Relaxed crystal structures

LaIrPH (P4/nmm), relaxed in r2SCAN:
{"group": "P4/nmm", "origin": 2, "cell": {"a": 3.953, "c": 8.416}, "sites": [["La", "2c", 0.25, 0.25, 0.3205], ["Ir", "2a", 0.75, 0.25, 0], ["P", "2c", 0.25, 0.25, 0.8404], ["H", "2b", 0.75, 0.25, 0.5]]}

LaRuPH (P4/nmm), relaxed in r2SCAN:
{"group": "P4/nmm", "origin": 2, "cell": {"a": 4.04, "c": 8.051}, "sites": [["La", "2c", 0.25, 0.25, 0.3235], ["Ru", "2a", 0.75, 0.25, 0], ["P", "2c", 0.25, 0.25, 0.8534], ["H", "2b", 0.75, 0.25, 0.5]]}

LaIr2P (P4/nmm), relaxed in r2SCAN:
{"group": "P4/nmm", "origin": 2, "cell": {"a": 3.893, "c": 10.376}, "sites": [["La", "2c", 0.25, 0.25, 0.2841], ["Ir", "2a", 0.75, 0.25, 0], ["P", "2c", 0.25, 0.25, 0.8716], ["Ir", "2b", 0.75, 0.25, 0.5]]}

LaOsIrP (P4/nmm), relaxed in r2SCAN:
{"group": "P4/nmm", "origin": 2, "cell": {"a": 3.802, "c": 10.915}, "sites": [["La", "2c", 0.25, 0.25, 0.2671], ["Ir", "2a", 0.75, 0.25, 0], ["P", "2c", 0.25, 0.25, 0.8743], ["Os", "2b", 0.75, 0.25, 0.5]]}

LaIrBH (P4/nmm), relaxed in r2SCAN:
{"group": "P4/nmm", "origin": 2, "cell": {"a": 3.894, "c": 8.075}, "sites": [["La", "2c", 0.25, 0.25, 0.3193], ["Ir", "2a", 0.75, 0.25, 0], ["B", "2c", 0.25, 0.25, 0.8861], ["H", "2b", 0.75, 0.25, 0.5]]}

LaIrBeH (P4/nmm), relaxed in r2SCAN:
{"group": "P4/nmm", "origin": 2, "cell": {"a": 3.905, "c": 8.189}, "sites": [["La", "2c", 0.25, 0.25, 0.3186], ["Be", "2a", 0.75, 0.25, 0], ["Ir", "2c", 0.25, 0.25, 0.8562], ["H", "2b", 0.75, 0.25, 0.5]]}

LaPtBeH (P4/nmm), relaxed in r2SCAN:
{"group": "P4/nmm", "origin": 2, "cell": {"a": 4.013, "c": 8.047}, "sites": [["La", "2c", 0.25, 0.25, 0.3239], ["Be", "2a", 0.75, 0.25, 0], ["Pt", "2c", 0.25, 0.25, 0.8611], ["H", "2b", 0.75, 0.25, 0.5]]}

LaOsPH (P4/nmm), relaxed in r2SCAN:
{"group": "P4/nmm", "origin": 2, "cell": {"a": 4.066, "c": 8.021}, "sites": [["La", "2c", 0.25, 0.25, 0.3238], ["Os", "2a", 0.75, 0.25, 0], ["P", "2c", 0.25, 0.25, 0.8525], ["H", "2b", 0.75, 0.25, 0.5]]}

LaIrSiP (P4/nmm), relaxed in r2SCAN:
{"group": "P4/nmm", "origin": 2, "cell": {"a": 3.889, "c": 10.776}, "sites": [["La", "2c", 0.25, 0.25, 0.2624], ["Ir", "2a", 0.75, 0.25, 0], ["P", "2c", 0.25, 0.25, 0.8751], ["Si", "2b", 0.75, 0.25, 0.5]]}

LaPtBH (P4/nmm), relaxed in r2SCAN:
{"group": "P4/nmm", "origin": 2, "cell": {"a": 3.812, "c": 8.424}, "sites": [["La", "2c", 0.25, 0.25, 0.3209], ["Pt", "2a", 0.75, 0.25, 0], ["B", "2c", 0.25, 0.25, 0.8595], ["H", "2b", 0.75, 0.25, 0.5]]}

LaOsBH (P4/nmm), relaxed in r2SCAN:
{"group": "P4/nmm", "origin": 2, "cell": {"a": 4.037, "c": 7.841}, "sites": [["La", "2c", 0.25, 0.25, 0.3102], ["Os", "2a", 0.75, 0.25, 0], ["B", "2c", 0.25, 0.25, 0.9118], ["H", "2b", 0.75, 0.25, 0.5]]}
